Relaxed structures: I4/mmm Sm2O2Te(101) on P63/mmc WSe2(0001)

3 cells of Sm2O2Te(101) on 8 of WSe2(0001), with [13-1] along [5-4-10]; the film is strained by −0.7% and −4.5% in the plane and +2.9% along its normal. The learned potential PET-MAD placed the film on the substrate, for up to three pairs of terminations. DFT then relaxed up to 6 Å on each side of the interface, with the rest of the substrate held and the rest of the film rigid, and the same atoms of each slab alone.

The interface (30 O, 64 Se, 30 Sm, 15 Te and 32 W atoms), relaxed in r2SCAN+rVV10:
171
Lattice="-1.6497 8.5719 0 -8.2483 -2.8573 0 0 0 57.6" pbc="T T F"
Se -6.592 -1.912 7.113
Se -8.242 0.946 7.113
Se -4.942 0.946 7.113
Se -1.643 0.946 7.113
Se -6.592 3.803 7.113
Se -3.293 3.803 7.113
Se -4.942 6.66 7.113
Se -1.643 6.66 7.113
W -8.245 -0.959 8.776
W -4.945 -0.959 8.776
W -6.595 1.898 8.776
W -3.296 1.898 8.776
W -8.245 4.755 8.776
W -4.945 4.755 8.776
W -1.646 4.755 8.776
W -3.296 7.613 8.776
Se -6.595 -1.912 10.437
Se -8.245 0.945 10.437
Se -4.945 0.945 10.437
Se -1.646 0.945 10.437
Se -6.595 3.802 10.437
Se -3.296 3.803 10.437
Se -4.945 6.66 10.437
Se -1.646 6.66 10.437
Se -8.248 -0.952 13.752
Se -4.949 -0.952 13.752
Se -6.599 1.905 13.752
Se -3.299 1.905 13.752
Se -8.248 4.762 13.752
Se -4.949 4.762 13.752
Se -1.65 4.762 13.752
Se -3.299 7.619 13.752
W -6.599 -1.905 15.419
W -8.248 0.952 15.419
W -4.949 0.952 15.419
W -1.65 0.952 15.419
W -6.599 3.81 15.419
W -3.299 3.81 15.419
W -4.949 6.667 15.419
W -1.65 6.667 15.419
Se -8.248 -0.952 17.085
Se -4.949 -0.952 17.085
Se -6.599 1.905 17.085
Se -3.299 1.905 17.085
Se -8.248 4.762 17.085
Se -4.949 4.762 17.085
Se -1.65 4.762 17.085
Se -3.299 7.619 17.085
Se -6.599 -1.905 20.294
Se -8.248 0.952 20.294
Se -4.949 0.952 20.294
Se -1.65 0.952 20.294
Se -6.599 3.81 20.294
Se -3.299 3.81 20.294
Se -4.949 6.667 20.294
Se -1.65 6.667 20.294
W -8.248 -0.952 21.96
W -4.949 -0.952 21.96
W -6.599 1.905 21.96
W -3.299 1.905 21.96
W -8.248 4.762 21.96
W -4.949 4.762 21.96
W -1.65 4.762 21.96
W -3.299 7.619 21.96
Se -6.599 -1.905 23.627
Se -8.248 0.952 23.627
Se -4.949 0.952 23.627
Se -1.65 0.952 23.627
Se -6.599 3.81 23.627
Se -3.299 3.81 23.627
Se -4.949 6.667 23.627
Se -1.65 6.667 23.627
Se -3.321 7.604 26.85
Se -8.282 -0.97 26.871
Se -4.976 -0.966 26.878
Se -6.636 1.893 26.855
Se -3.331 1.881 26.854
Se -8.276 4.742 26.864
Se -4.988 4.741 26.859
Se -1.68 4.749 26.865
W -6.636 -1.936 28.533
W -8.27 0.943 28.532
W -1.691 0.923 28.534
W -4.994 0.965 28.533
W -6.638 3.781 28.54
W -3.341 3.782 28.518
W -4.946 6.646 28.526
W -1.688 6.667 28.535
Se -8.287 -0.979 30.186
Se -4.962 -0.962 30.157
Se -6.633 1.894 30.224
Se -3.334 1.888 30.203
Se -8.276 4.739 30.22
Se -4.982 4.743 30.193
Se -1.698 4.743 30.178
Se -3.325 7.602 30.22
Sm -5.247 -1.704 33.173
Sm -8.51 0.28 33.155
Sm -3.554 5.016 33.15
O -6.329 0.204 33.289
O -1.365 5.022 33.339
O -4.704 6.873 33.284
Te -8.077 -2.759 34.312
Te -3.096 2.009 34.307
Te -6.399 3.885 34.309
O -4.909 -1.122 35.274
O -8.197 0.794 35.279
O -3.261 5.555 35.272
Sm -5.974 0.833 35.522
Sm -9.276 2.751 35.545
Sm -4.335 7.502 35.517
Sm -0.783 2.212 36.845
Sm -4.086 4.117 36.845
Sm -7.385 6.018 36.851
O -6.796 -0.585 37.216
O -1.852 4.177 37.216
O -5.15 6.084 37.214
Te -3.667 1.061 38.161
Te -6.966 2.966 38.161
Te -2.017 7.728 38.161
O -0.527 2.674 39.123
O -3.826 4.579 39.123
O -7.125 6.483 39.123
Sm -6.581 -0.274 39.515
Sm -1.632 4.489 39.515
Sm -4.931 6.393 39.515
Sm -1.359 1.375 40.728
Sm -4.659 3.28 40.728
Sm -7.958 5.185 40.728
O -7.413 -1.572 41.12
O -2.464 3.19 41.12
O -5.764 5.095 41.12
Te -4.262 0.03 42.078
Te -7.561 1.934 42.078
Te -2.612 6.697 42.078
O -1.122 1.643 43.041
O -4.421 3.547 43.041
O -7.721 5.452 43.041
Sm -7.176 -1.305 43.433
Sm -2.227 3.458 43.433
Sm -5.527 5.362 43.433
Sm -1.955 0.344 44.645
Sm -5.254 2.249 44.645
Sm -8.553 4.154 44.645
O -8.009 -2.603 45.037
O -3.06 2.159 45.037
O -6.359 4.064 45.037
Te -4.857 -1.001 45.995
Te -8.156 0.903 45.995
Te -3.208 5.666 45.995
O -1.731 0.662 46.868
O -5.03 2.566 46.868
O -8.329 4.471 46.868
Sm -7.768 -2.173 47.191
Sm -2.819 2.589 47.191
Sm -6.119 4.494 47.191
Sm -2.537 -0.737 48.483
Sm -5.836 1.168 48.483
Sm -9.135 3.073 48.483
O -3.647 1.151 48.707
O -6.946 3.056 48.707
O -1.997 7.818 48.707
Te -8.719 -0.007 49.685
Te -3.77 4.755 49.685
Te -7.069 6.66 49.685
O -2.144 -0.053 50.695
Sm -3.293 1.768 50.684
O -5.444 1.852 50.695
Sm -6.592 3.673 50.684
O -8.743 3.757 50.695
Sm -1.643 8.435 50.684

The strained slab of I4/mmm Sm2O2Te(101) alone (30 O, 30 Sm and 15 Te atoms), relaxed in r2SCAN+rVV10:
75
Lattice="-1.6497 8.5719 0 -8.2483 -2.8573 0 0 0 30.24" pbc="T T F"
Sm -5.259 -1.716 6.283
Sm -8.558 0.188 6.283
O -6.367 0.174 6.304
O -1.418 4.936 6.305
Sm -3.609 4.951 6.283
O -4.717 6.841 6.305
Te -8.076 -2.787 7.368
Te -3.127 1.975 7.367
Te -6.426 3.88 7.368
O -4.915 -1.12 8.329
O -8.214 0.785 8.329
O -3.265 5.547 8.329
Sm -5.983 0.84 8.584
Sm -9.282 2.745 8.584
Sm -4.333 7.507 8.584
Sm -0.803 2.19 9.911
Sm -4.103 4.095 9.911
Sm -7.402 6 9.911
O -6.809 -0.592 10.254
O -1.86 4.17 10.253
O -5.16 6.075 10.254
Te -3.677 1.054 11.199
Te -6.976 2.958 11.199
Te -2.027 7.721 11.199
O -0.537 2.667 12.162
O -3.836 4.571 12.162
O -7.135 6.476 12.162
Sm -6.591 -0.281 12.554
Sm -1.642 4.481 12.554
Sm -4.941 6.386 12.554
Sm -1.369 1.368 13.767
Sm -4.669 3.273 13.767
Sm -7.968 5.178 13.767
O -7.423 -1.579 14.159
O -2.474 3.183 14.159
O -5.774 5.088 14.159
Te -4.272 0.022 15.117
Te -7.571 1.927 15.117
Te -2.622 6.69 15.117
O -1.132 1.635 16.079
O -4.431 3.54 16.079
O -7.731 5.445 16.079
Sm -7.186 -1.312 16.471
Sm -2.237 3.45 16.471
Sm -5.537 5.355 16.471
Sm -1.965 0.337 17.684
Sm -5.264 2.242 17.684
Sm -8.563 4.147 17.684
O -8.019 -2.61 18.076
O -3.07 2.152 18.076
O -6.369 4.057 18.076
Te -4.867 -1.008 19.034
Te -8.166 0.896 19.034
Te -3.217 5.658 19.034
O -1.741 0.655 19.907
O -5.04 2.559 19.907
O -8.339 4.464 19.907
Sm -7.778 -2.18 20.229
Sm -2.829 2.582 20.229
Sm -6.128 4.487 20.229
Sm -2.547 -0.744 21.522
Sm -5.846 1.161 21.522
Sm -9.145 3.066 21.522
O -3.657 1.144 21.745
O -6.956 3.049 21.745
O -2.007 7.811 21.745
Te -8.729 -0.014 22.724
Te -3.78 4.748 22.724
Te -7.079 6.653 22.724
O -2.154 -0.06 23.734
O -5.454 1.845 23.734
Sm -3.303 1.761 23.722
O -8.753 3.75 23.734
Sm -6.602 3.666 23.722
Sm -1.653 8.428 23.722
